Relaxed structures from a DFT study of these cases:
- tricarbonyl(2,3-dimethylbutadiene)ruthenium adsorbed on AlN(0001), with NH2 on three in four of the top Al atoms and NH3 on the rest
- the reaction Ru(dmbd)(CO)3 → Ru(dmbd)(CO)2* + CO (Ru(dmbd)(CO)3 = tricarbonyl(2,3-dimethylbutadiene)ruthenium) on AlN(0001), with NH2 on three in four of the top Al atoms and NH3 on the rest
- the reaction N-H* + Ru(dmbd)(CO)3 → N-Ru(CO)3(dmbd·H)* (Ru(dmbd)(CO)3 = tricarbonyl(2,3-dimethylbutadiene)ruthenium) on AlN(0001), with NH2 on three in four of the top Al atoms and NH3 on the rest

They can include metastable forms and reference structures, such as a clean host or a free molecule. Learned potentials proposed many of the starting structures, and made any amorphous part.

A slab (Al48C9H46N60O3Ru), relaxed in r2SCAN+rVV10 with the first 57 atoms held:
167
Lattice="10.7517 0 0 -5.3759 9.3113 0 0 0 32.5" pbc="T T F"
H 1.787 0.009 6
H -0.886 1.552 6
H 1.786 3.095 6
H 7.163 3.113 6
H 4.49 4.656 6
H 1.787 6.216 6
H 7.163 6.199 6
H -0.885 7.759 6
H 1.787 9.303 6
N 7.169 0.002 7.022
N 4.48 1.552 7.023
N 9.854 1.552 7.022
N 1.793 3.106 7.022
N 7.169 3.103 7.022
N -0.896 4.656 7.023
N 4.478 4.656 7.022
N -3.583 6.209 7.023
N 1.793 6.206 7.022
N -0.897 7.76 7.023
N 4.48 7.759 7.023
N -3.583 9.31 7.023
Al 3.621 0.063 7.587
Al 0.896 1.552 7.617
Al 6.199 1.552 7.587
Al 3.62 3.04 7.587
Al -1.755 3.167 7.587
Al 0.823 4.656 7.587
Al 6.272 4.656 7.617
Al -1.755 6.144 7.587
Al 3.62 6.271 7.587
Al 0.896 7.76 7.617
Al 6.199 7.759 7.587
Al 3.621 9.248 7.587
N 3.584 0 9.482
N 8.96 0 9.482
N 0.896 1.552 9.482
N 6.272 1.552 9.482
N -1.792 3.104 9.482
N 3.584 3.104 9.482
N 0.896 4.656 9.482
N 6.272 4.656 9.482
N -1.792 6.208 9.482
N 3.584 6.208 9.482
N -4.48 7.759 9.482
N 0.896 7.759 9.482
Al 1.792 0 10.07
Al 7.168 0 10.07
Al -0.896 1.552 10.07
Al 4.48 1.552 10.07
Al 1.792 3.104 10.07
Al 7.168 3.104 10.07
Al -0.896 4.656 10.07
Al 4.48 4.656 10.07
Al -3.584 6.208 10.07
Al 1.792 6.208 10.07
Al -0.896 7.759 10.07
Al 4.48 7.759 10.07
N 1.791 0.007 11.946
N 7.163 6.203 11.945
N -0.889 7.757 11.946
N -0.893 1.549 11.951
N 4.481 1.554 11.958
N 1.787 3.103 11.951
N 7.169 3.108 11.952
N -0.894 4.655 11.958
N 4.483 4.652 11.951
N 1.794 6.213 11.951
N 4.477 7.759 11.958
N 1.788 9.31 11.952
Al 8.953 0.003 12.568
Al 0.895 1.554 12.58
Al 6.278 1.556 12.567
Al 3.576 3.107 12.566
Al 8.961 3.097 12.566
Al 0.903 4.662 12.567
Al 6.271 4.655 12.582
Al -1.798 6.211 12.553
Al 3.585 6.199 12.567
Al -4.475 7.761 12.552
Al 0.898 7.759 12.583
Al -1.791 9.305 12.551
N -1.805 6.212 14.429
N -4.472 7.767 14.427
N -1.788 9.299 14.426
N 0.896 1.554 14.458
N 6.275 1.564 14.452
N -1.781 3.095 14.45
N 3.564 3.099 14.451
N 0.902 4.675 14.451
N 6.271 4.656 14.46
N 3.597 6.192 14.452
N 0.899 7.759 14.462
N 3.572 9.308 14.453
Al 4.474 1.545 14.969
Al -0.899 4.665 14.971
Al 4.487 7.757 14.971
Al 1.802 0.004 15.051
Al 7.154 0.006 15.094
Al 9.859 1.538 15.088
Al 1.767 3.111 15.084
Al 7.181 3.114 15.087
Al 4.487 4.631 15.084
Al 1.81 6.224 15.087
Al 7.159 6.213 15.066
Al -0.895 7.749 15.061
N 1.854 0.084 16.917
N 7.003 0.053 16.936
N 9.887 1.377 16.934
N 4.415 1.474 16.903
N 1.577 3.156 16.927
N 7.295 3.23 16.927
N 4.533 4.436 16.927
N -0.944 4.745 16.903
N 7.042 6.239 16.93
N 1.932 6.363 16.927
N -0.866 7.645 16.924
N 4.565 7.742 16.904
H 0.983 0.543 17.192
H 5.205 0.899 17.221
H 3.516 1.031 17.178
H -1.843 4.346 17.207
H 7.057 5.27 17.246
H -0.881 5.746 17.182
H 5.4 7.186 17.184
H -0.048 8.161 17.245
H 4.662 8.715 17.223
H 4.503 2.429 17.267
H -0.165 4.193 17.273
H 3.692 7.339 17.26
H -3.59 8.478 17.346
H 9.038 1.106 17.409
H 7.924 2.626 17.436
H 6.43 3.329 17.443
H 1.788 4.014 17.416
H 3.661 4.217 17.385
H 2.549 5.751 17.44
H -2.909 6.653 17.394
H -1.643 8.116 17.373
H 7.149 0.904 17.456
H -0.373 2.085 17.465
H 1.881 2.376 17.495
H 5.038 5.098 17.503
H 1.102 6.513 17.485
H 1.956 8.568 17.466
H 1.318 1.01 19.308
H -2.42 9.096 19.251
O 6.352 1.903 19.7
O 2.773 4.799 19.741
H -1 8.481 20.112
H 0.513 2.322 20.187
C -2.058 8.728 20.211
C 0.943 1.323 20.281
C 5.408 2.15 20.306
C 3.219 3.922 20.336
H -2.589 7.796 20.433
H 0.129 0.645 20.558
C 3.101 0.398 21.322
C 1.994 1.297 21.349
Ru 3.875 2.478 21.393
H -0.414 9.264 22.302
C 4.046 0.525 22.399
C 1.957 2.225 22.448
H 1.207 3.005 22.391
C 4.728 3.495 22.77
H 3.697 0.629 23.419
H 2.161 1.882 23.455
O 5.214 4.075 23.629

A slab (Al48C9H46N60O3Ru), relaxed in r2SCAN+rVV10 with the first 57 atoms held:
167
Lattice="10.7517 0 0 -5.3759 9.3113 0 0 0 32.5" pbc="T T F"
H 1.787 0.009 6
H -0.886 1.552 6
H 1.786 3.095 6
H 7.163 3.113 6
H 4.49 4.656 6
H 1.787 6.216 6
H 7.163 6.199 6
H -0.885 7.759 6
H 1.787 9.303 6
N 7.169 0.002 7.022
N 4.48 1.552 7.023
N 9.854 1.552 7.022
N 1.793 3.106 7.022
N 7.169 3.103 7.022
N -0.896 4.656 7.023
N 4.478 4.656 7.022
N -3.583 6.209 7.023
N 1.793 6.206 7.022
N -0.897 7.76 7.023
N 4.48 7.759 7.023
N -3.583 9.31 7.023
Al 3.621 0.063 7.587
Al 0.896 1.552 7.617
Al 6.199 1.552 7.587
Al 3.62 3.04 7.587
Al -1.755 3.167 7.587
Al 0.823 4.656 7.587
Al 6.272 4.656 7.617
Al -1.755 6.144 7.587
Al 3.62 6.271 7.587
Al 0.896 7.76 7.617
Al 6.199 7.759 7.587
Al 3.621 9.248 7.587
N 3.584 0 9.482
N 8.96 0 9.482
N 0.896 1.552 9.482
N 6.272 1.552 9.482
N -1.792 3.104 9.482
N 3.584 3.104 9.482
N 0.896 4.656 9.482
N 6.272 4.656 9.482
N -1.792 6.208 9.482
N 3.584 6.208 9.482
N -4.48 7.759 9.482
N 0.896 7.759 9.482
Al 1.792 0 10.07
Al 7.168 0 10.07
Al -0.896 1.552 10.07
Al 4.48 1.552 10.07
Al 1.792 3.104 10.07
Al 7.168 3.104 10.07
Al -0.896 4.656 10.07
Al 4.48 4.656 10.07
Al -3.584 6.208 10.07
Al 1.792 6.208 10.07
Al -0.896 7.759 10.07
Al 4.48 7.759 10.07
N 1.793 0.006 11.947
N 1.791 3.098 11.947
N -0.9 4.653 11.949
N 4.482 4.654 11.947
N 7.165 6.207 11.944
N -0.885 7.76 11.949
N -0.892 1.543 11.954
N 4.482 1.553 11.962
N 7.163 3.104 11.952
N 1.789 6.215 11.956
N 4.479 7.766 11.958
N 1.791 9.31 11.952
Al 0.895 4.65 12.548
Al 8.95 0.003 12.581
Al 6.278 1.548 12.573
Al 0.897 1.552 12.586
Al 3.579 3.109 12.569
Al 8.958 3.093 12.557
Al 6.271 4.659 12.575
Al -1.794 6.213 12.554
Al 3.589 6.205 12.555
Al -4.473 7.764 12.557
Al 0.898 7.77 12.588
Al -1.792 9.304 12.561
N 8.962 3.088 14.429
N 0.887 4.65 14.421
N 6.268 4.665 14.446
N -1.79 6.216 14.428
N 3.594 6.205 14.432
N -4.473 7.768 14.431
N -1.786 9.299 14.439
N 6.28 1.538 14.465
N 0.9 1.552 14.464
N 3.577 3.106 14.457
N 0.909 7.775 14.482
N 3.562 9.307 14.481
Al 4.479 1.546 14.98
Al -0.907 4.65 14.963
Al 1.795 6.196 15.008
Al 4.489 7.753 14.985
Al 1.802 0.004 15.071
Al 7.166 0.009 15.138
Al -0.891 1.547 15.093
Al 1.777 3.11 15.093
Al 7.174 3.115 15.063
Al 4.485 4.649 15.08
Al -3.583 6.212 15.062
Al -0.889 7.756 15.085
N 1.904 6.106 16.846
N 1.909 0.078 16.93
N 9.923 1.397 16.926
N 4.422 1.492 16.911
N 1.64 3.095 16.937
N 7.228 3.261 16.888
N -0.992 4.646 16.888
N 4.509 4.646 16.917
N 7.102 6.27 16.921
N -0.826 7.668 16.93
N 4.633 7.799 16.913
O 7.166 0.226 16.952
H -1.895 4.187 17.144
H 2.766 5.604 17.07
H 3.528 1.015 17.173
H 6.332 3.584 17.243
H -0.988 5.615 17.239
H 5.517 7.3 17.16
H 4.699 8.804 17.175
H 1.052 0.488 17.296
H 5.209 0.992 17.321
H 4.439 2.433 17.295
H -0.223 4.098 17.284
H 7.135 5.329 17.305
H 1.145 5.643 17.326
H -2.824 6.712 17.315
H -0.22 2.065 17.385
H 1.848 2.226 17.413
H 7.439 2.431 17.424
H 3.87 7.392 17.44
H 0.084 7.727 17.365
H -3.413 8.491 17.394
H 9.069 1.358 17.464
H 2.01 3.839 17.504
H 5.153 5.21 17.454
H -1.437 8.245 17.491
H 3.912 4.159 17.564
H 1.99 7.282 17.843
C 7.256 0.021 18.261
N 2.028 8.067 18.585
C 5.755 2.479 19.605
C 8.533 2.564 19.638
O 4.845 3.2 19.559
O -1.347 3.323 19.604
H 2.077 7.857 19.567
Ru 7.168 1.31 19.979
H 4.769 0.025 21.01
C 0.471 9.297 21.137
C 8.538 0.118 21.22
H 9.612 0.264 21.152
H 0.856 8.281 21.171
H 2.882 8.379 21.271
C 6.409 0.981 22.018
C 7.83 1.058 22.059
H 4.552 2.001 22.313
H -1.2 2.261 22.461
C 5.524 1.908 22.798
C 8.568 2.066 22.888
H 5.946 2.905 22.912
H 8.04 3.014 22.977
H 5.351 1.499 23.799
H 8.722 1.672 23.898

A slab (Al48C9H46N60O3Ru), relaxed in r2SCAN+rVV10 with the first 57 atoms held:
167
Lattice="10.7517 0 0 -5.3759 9.3113 0 0 0 32.5" pbc="T T F"
H 1.787 0.009 6
H -0.886 1.552 6
H 1.786 3.095 6
H 7.163 3.113 6
H 4.49 4.656 6
H 1.787 6.216 6
H 7.163 6.199 6
H -0.885 7.759 6
H 1.787 9.303 6
N 7.169 0.002 7.022
N 4.48 1.552 7.023
N 9.854 1.552 7.022
N 1.793 3.106 7.022
N 7.169 3.103 7.022
N -0.896 4.656 7.023
N 4.478 4.656 7.022
N -3.583 6.209 7.023
N 1.793 6.206 7.022
N -0.897 7.76 7.023
N 4.48 7.759 7.023
N -3.583 9.31 7.023
Al 3.621 0.063 7.587
Al 0.896 1.552 7.617
Al 6.199 1.552 7.587
Al 3.62 3.04 7.587
Al -1.755 3.167 7.587
Al 0.823 4.656 7.587
Al 6.272 4.656 7.617
Al -1.755 6.144 7.587
Al 3.62 6.271 7.587
Al 0.896 7.76 7.617
Al 6.199 7.759 7.587
Al 3.621 9.248 7.587
N 3.584 0 9.482
N 8.96 0 9.482
N 0.896 1.552 9.482
N 6.272 1.552 9.482
N -1.792 3.104 9.482
N 3.584 3.104 9.482
N 0.896 4.656 9.482
N 6.272 4.656 9.482
N -1.792 6.208 9.482
N 3.584 6.208 9.482
N -4.48 7.759 9.482
N 0.896 7.759 9.482
Al 1.792 0 10.07
Al 7.168 0 10.07
Al -0.896 1.552 10.07
Al 4.48 1.552 10.07
Al 1.792 3.104 10.07
Al 7.168 3.104 10.07
Al -0.896 4.656 10.07
Al 4.48 4.656 10.07
Al -3.584 6.208 10.07
Al 1.792 6.208 10.07
Al -0.896 7.759 10.07
Al 4.48 7.759 10.07
N 1.79 0.007 11.946
N 7.162 6.203 11.946
N -0.89 7.757 11.945
N 7.164 -0.001 11.951
N -0.892 1.548 11.952
N 4.48 1.554 11.957
N 1.787 3.103 11.951
N 7.169 3.109 11.951
N -0.894 4.654 11.957
N 4.483 4.652 11.951
N 1.795 6.212 11.95
N 4.478 7.759 11.959
Al -1.799 6.21 12.55
Al 8.954 0.003 12.569
Al 0.895 1.554 12.584
Al 6.278 1.557 12.566
Al 3.576 3.108 12.567
Al 8.96 3.096 12.566
Al 0.904 4.661 12.566
Al 6.27 4.654 12.583
Al 3.586 6.199 12.568
Al -4.474 7.762 12.555
Al 0.899 7.76 12.578
Al -1.793 9.306 12.551
N -1.783 3.094 14.45
N -1.805 6.209 14.424
N -4.47 7.767 14.431
N -1.79 9.3 14.426
N 0.896 1.554 14.464
N 6.274 1.565 14.45
N 3.565 3.1 14.452
N 0.903 4.675 14.45
N 6.27 4.655 14.463
N 3.598 6.193 14.453
N 0.898 7.76 14.455
N 3.572 9.307 14.454
Al 4.474 1.546 14.969
Al -0.899 4.662 14.965
Al -0.897 7.747 15.047
Al 4.489 7.758 14.974
Al 1.801 0.005 15.066
Al 7.153 0.006 15.087
Al 9.857 1.537 15.094
Al 1.769 3.111 15.087
Al 7.179 3.114 15.09
Al 4.485 4.631 15.089
Al 1.809 6.226 15.082
Al 7.161 6.212 15.065
N 6.993 0.042 16.932
N 1.883 0.087 16.93
N 9.898 1.396 16.933
N 4.432 1.478 16.901
N 1.586 3.161 16.929
N 7.312 3.213 16.934
N 4.543 4.447 16.93
N -0.931 4.743 16.896
N 7.055 6.228 16.929
N 1.949 6.366 16.924
N -0.858 7.648 16.911
N 4.586 7.743 16.907
H 1.038 0.562 17.247
H 5.232 0.907 17.207
H 3.536 1.03 17.186
H -1.825 4.344 17.212
H 7.086 5.258 17.243
H -0.868 5.745 17.166
H 5.42 7.181 17.18
H -0.027 8.166 17.2
H 4.698 8.712 17.228
H 4.518 2.434 17.26
H -0.146 4.191 17.259
H 3.717 7.349 17.278
H -1.626 8.157 17.337
H 7.228 0.887 17.431
H 7.98 2.616 17.4
H 1.811 4.017 17.416
H 3.7 4.208 17.433
H 2.59 5.737 17.386
H -2.904 6.658 17.392
H -3.538 8.498 17.394
H 1.974 8.55 17.434
H 9.111 1.08 17.477
H -0.314 2.072 17.459
H 1.891 2.384 17.5
H 6.462 3.288 17.477
H 5.086 5.084 17.497
H 1.129 6.475 17.506
H -0.951 6.705 19.264
H -0.508 8.746 19.258
O 3.399 9.246 19.726
O 2.576 4.757 19.753
H 5.502 0.807 20.176
H -0.848 5.194 20.186
C -1.111 6.252 20.243
C -0.512 9.235 20.23
C 2.832 8.455 20.336
H 3.843 0.268 20.429
C 2.318 5.702 20.355
H -2.183 6.308 20.464
C -0.34 6.926 21.337
C -0.062 8.326 21.333
Ru 1.861 7.218 21.416
H 6.444 0.534 22.348
H 0.129 5.097 22.363
C 0.208 6.176 22.434
C 0.73 8.818 22.427
C 3.144 6.983 22.816
H 0.131 6.557 23.445
H 0.517 8.5 23.44
O 3.873 6.854 23.688

A slab (Al48C9H46N60O3Ru), relaxed in r2SCAN+rVV10 with the first 57 atoms held:
167
Lattice="10.7517 0 0 -5.3759 9.3113 0 0 0 32.5" pbc="T T F"
H 1.787 0.009 6
H -0.886 1.552 6
H 1.786 3.095 6
H 7.163 3.113 6
H 4.49 4.656 6
H 1.787 6.216 6
H 7.163 6.199 6
H -0.885 7.759 6
H 1.787 9.303 6
N 7.169 0.002 7.022
N 4.48 1.552 7.023
N 9.854 1.552 7.022
N 1.793 3.106 7.022
N 7.169 3.103 7.022
N -0.896 4.656 7.023
N 4.478 4.656 7.022
N -3.583 6.209 7.023
N 1.793 6.206 7.022
N -0.897 7.76 7.023
N 4.48 7.759 7.023
N -3.583 9.31 7.023
Al 3.621 0.063 7.587
Al 0.896 1.552 7.617
Al 6.199 1.552 7.587
Al 3.62 3.04 7.587
Al -1.755 3.167 7.587
Al 0.823 4.656 7.587
Al 6.272 4.656 7.617
Al -1.755 6.144 7.587
Al 3.62 6.271 7.587
Al 0.896 7.76 7.617
Al 6.199 7.759 7.587
Al 3.621 9.248 7.587
N 3.584 0 9.482
N 8.96 0 9.482
N 0.896 1.552 9.482
N 6.272 1.552 9.482
N -1.792 3.104 9.482
N 3.584 3.104 9.482
N 0.896 4.656 9.482
N 6.272 4.656 9.482
N -1.792 6.208 9.482
N 3.584 6.208 9.482
N -4.48 7.759 9.482
N 0.896 7.759 9.482
Al 1.792 0 10.07
Al 7.168 0 10.07
Al -0.896 1.552 10.07
Al 4.48 1.552 10.07
Al 1.792 3.104 10.07
Al 7.168 3.104 10.07
Al -0.896 4.656 10.07
Al 4.48 4.656 10.07
Al -3.584 6.208 10.07
Al 1.792 6.208 10.07
Al -0.896 7.759 10.07
Al 4.48 7.759 10.07
N 1.794 0.007 11.948
N 1.79 3.098 11.948
N -0.9 4.653 11.95
N 4.482 4.654 11.947
N 7.166 6.206 11.945
N -0.886 7.76 11.948
N -0.892 1.544 11.954
N 4.482 1.553 11.962
N 7.163 3.104 11.952
N 1.789 6.215 11.955
N 4.479 7.766 11.958
N 1.791 9.31 11.953
Al 0.896 4.65 12.548
Al 8.95 0.003 12.581
Al 6.278 1.549 12.573
Al 0.896 1.551 12.587
Al 3.579 3.108 12.568
Al 8.958 3.093 12.558
Al 6.272 4.658 12.576
Al -1.794 6.213 12.554
Al 3.589 6.205 12.554
Al -4.472 7.764 12.556
Al 0.898 7.769 12.587
Al -1.792 9.304 12.562
N 8.962 3.088 14.431
N 0.887 4.651 14.422
N 6.271 4.663 14.449
N -1.789 6.216 14.428
N 3.594 6.206 14.43
N -4.47 7.768 14.429
N -1.785 9.299 14.441
N 6.28 1.541 14.464
N 0.898 1.551 14.467
N 3.575 3.106 14.456
N 0.907 7.774 14.479
N 3.561 9.306 14.481
Al 4.48 1.547 14.98
Al -0.907 4.651 14.962
Al 1.796 6.198 15.009
Al 4.491 7.752 14.983
Al 1.802 0.004 15.072
Al 7.162 0.007 15.131
Al 9.857 1.545 15.096
Al 1.776 3.11 15.093
Al 7.176 3.112 15.073
Al 4.485 4.65 15.076
Al -3.581 6.212 15.061
Al -0.889 7.755 15.086
N 1.913 6.122 16.847
N 1.914 0.089 16.929
O 7.126 0.212 16.941
N 9.912 1.402 16.932
N 4.418 1.507 16.91
N 1.631 3.104 16.939
N 7.234 3.27 16.898
N -0.984 4.643 16.893
N 4.508 4.66 16.909
N 7.115 6.275 16.92
N -0.811 7.655 16.933
N 4.663 7.798 16.904
H -1.892 4.182 17.138
H 2.767 5.605 17.07
H 5.557 7.308 17.142
H 3.527 1.026 17.173
H 6.336 3.596 17.245
H -0.976 5.615 17.237
H 4.715 8.801 17.171
H 1.057 0.491 17.302
H 5.209 1.027 17.335
H 4.423 2.454 17.28
H -0.202 4.093 17.266
H 7.146 5.333 17.302
H -2.811 6.717 17.313
H 0.112 7.719 17.341
H -0.217 2.066 17.377
H 1.855 2.24 17.415
H 5.163 5.219 17.437
H 1.149 5.696 17.352
H 3.915 7.38 17.443
H -3.385 8.511 17.407
H 9.061 1.389 17.476
H 7.465 2.477 17.482
H 2.017 3.854 17.489
H -1.407 8.23 17.513
H 3.926 4.175 17.571
H 2.098 7.304 17.843
C 7.221 0.021 18.247
N 2.158 8.092 18.576
H 8.725 3.444 19.287
C 5.651 2.59 19.591
O 4.842 3.425 19.569
H 2.208 7.896 19.562
H 9.598 1.904 19.715
C 8.726 2.531 19.871
Ru 6.905 1.257 19.976
C 5.505 0.144 20.553
H 9.374 0.199 20.701
H 7.496 4.649 20.907
O -0.709 8.752 20.923
C 8.41 0.213 21.202
C 8.147 2.63 21.183
C 7.704 3.957 21.724
H 2.8 8.592 21.712
C 7.974 1.407 21.889
H 6.814 3.89 22.348
H -2.246 4.398 22.326
C 7.361 1.331 23.255
H 6.906 0.353 23.414
H 6.601 2.092 23.424
H 8.138 1.458 24.017

A slab (Al48C9H46N60O3Ru), relaxed in r2SCAN+rVV10 with the first 57 atoms held:
167
Lattice="10.7517 0 0 -5.3759 9.3113 0 0 0 32.5" pbc="T T F"
H 1.787 0.009 6
H -0.886 1.552 6
H 1.786 3.095 6
H 7.163 3.113 6
H 4.49 4.656 6
H 1.787 6.216 6
H 7.163 6.199 6
H -0.885 7.759 6
H 1.787 9.303 6
N 7.169 0.002 7.022
N 4.48 1.552 7.023
N 9.854 1.552 7.022
N 1.793 3.106 7.022
N 7.169 3.103 7.022
N -0.896 4.656 7.023
N 4.478 4.656 7.022
N -3.583 6.209 7.023
N 1.793 6.206 7.022
N -0.897 7.76 7.023
N 4.48 7.759 7.023
N -3.583 9.31 7.023
Al 3.621 0.063 7.587
Al 0.896 1.552 7.617
Al 6.199 1.552 7.587
Al 3.62 3.04 7.587
Al -1.755 3.167 7.587
Al 0.823 4.656 7.587
Al 6.272 4.656 7.617
Al -1.755 6.144 7.587
Al 3.62 6.271 7.587
Al 0.896 7.76 7.617
Al 6.199 7.759 7.587
Al 3.621 9.248 7.587
N 3.584 0 9.482
N 8.96 0 9.482
N 0.896 1.552 9.482
N 6.272 1.552 9.482
N -1.792 3.104 9.482
N 3.584 3.104 9.482
N 0.896 4.656 9.482
N 6.272 4.656 9.482
N -1.792 6.208 9.482
N 3.584 6.208 9.482
N -4.48 7.759 9.482
N 0.896 7.759 9.482
Al 1.792 0 10.07
Al 7.168 0 10.07
Al -0.896 1.552 10.07
Al 4.48 1.552 10.07
Al 1.792 3.104 10.07
Al 7.168 3.104 10.07
Al -0.896 4.656 10.07
Al 4.48 4.656 10.07
Al -3.584 6.208 10.07
Al 1.792 6.208 10.07
Al -0.896 7.759 10.07
Al 4.48 7.759 10.07
N 1.79 0.007 11.946
N 7.163 6.203 11.946
N -0.889 7.757 11.945
N -0.893 1.549 11.951
N 4.481 1.555 11.957
N 1.787 3.104 11.951
N 7.169 3.109 11.952
N -0.894 4.654 11.958
N 4.483 4.652 11.951
N 1.794 6.212 11.951
N 4.478 7.759 11.957
N 1.788 9.31 11.951
Al 8.954 0.003 12.566
Al 0.894 1.555 12.58
Al 6.279 1.556 12.567
Al 3.576 3.107 12.567
Al 8.96 3.097 12.568
Al 0.902 4.661 12.568
Al 6.271 4.654 12.583
Al -1.798 6.211 12.554
Al 3.585 6.199 12.567
Al -4.474 7.762 12.552
Al 0.898 7.759 12.582
Al -1.791 9.305 12.55
N -1.804 6.212 14.429
N -4.471 7.768 14.427
N -1.788 9.3 14.424
N 0.895 1.556 14.458
N 6.276 1.564 14.451
N -1.782 3.096 14.453
N 3.565 3.099 14.452
N 0.901 4.674 14.453
N 6.27 4.655 14.462
N 3.598 6.192 14.452
N 0.897 7.758 14.461
N 3.573 9.308 14.45
Al 1.801 0.008 15.049
Al 4.476 1.545 14.967
Al -0.899 4.665 14.976
Al 4.489 7.758 14.969
Al 7.155 0.004 15.089
Al 9.858 1.537 15.09
Al 1.768 3.112 15.086
Al 7.18 3.113 15.091
Al 4.486 4.631 15.086
Al 1.809 6.224 15.085
Al 7.159 6.213 15.064
Al -0.897 7.751 15.064
N 7.007 0.045 16.93
N 1.869 0.071 16.915
N 9.896 1.375 16.935
N 4.429 1.458 16.9
N 1.585 3.152 16.929
N 7.295 3.221 16.932
N 4.529 4.436 16.928
N -0.946 4.751 16.908
N 7.044 6.236 16.928
N 1.948 6.355 16.927
N -0.87 7.643 16.924
N 4.569 7.748 16.903
H 1.012 0.531 17.226
H 5.222 0.876 17.203
H 3.533 1.007 17.173
H -1.847 4.356 17.212
H 7.047 5.266 17.242
H -0.883 5.754 17.186
H 5.402 7.19 17.184
H 4.67 8.724 17.214
H 4.52 2.405 17.277
H -0.175 4.2 17.291
H 3.695 7.351 17.261
H -0.036 8.127 17.253
H -3.581 8.448 17.305
H 7.174 0.897 17.442
H 9.052 1.118 17.425
H 7.94 2.632 17.436
H 1.777 4.013 17.42
H 3.668 4.176 17.388
H 2.593 5.733 17.393
H -2.897 6.637 17.388
H -1.631 8.126 17.388
H -0.348 2.078 17.457
H 1.884 2.374 17.501
H 6.437 3.312 17.461
H 5.034 5.086 17.515
H 1.128 6.462 17.509
H 1.962 8.557 17.455
H 2.496 1.014 19.267
H -3.239 8.319 19.332
O 6.523 1.612 19.72
O 0.307 6.338 19.817
H 3.286 2.383 20.075
C 2.605 1.541 20.216
H -3.047 6.812 20.239
C 5.973 0.796 20.312
C -3.346 7.858 20.311
C 0.072 7.315 20.371
H 1.627 1.957 20.481
H -4.409 7.876 20.572
C 3.087 0.655 21.325
C -2.56 8.567 21.371
Ru -0.359 8.869 21.402
H 4.236 2.202 22.278
C 3.902 1.177 22.39
H -2.062 6.765 22.431
C -1.987 7.846 22.475
C 0.943 8.645 22.783
H 3.706 0.888 23.415
H -2.045 8.25 23.478
O 1.682 8.524 23.649
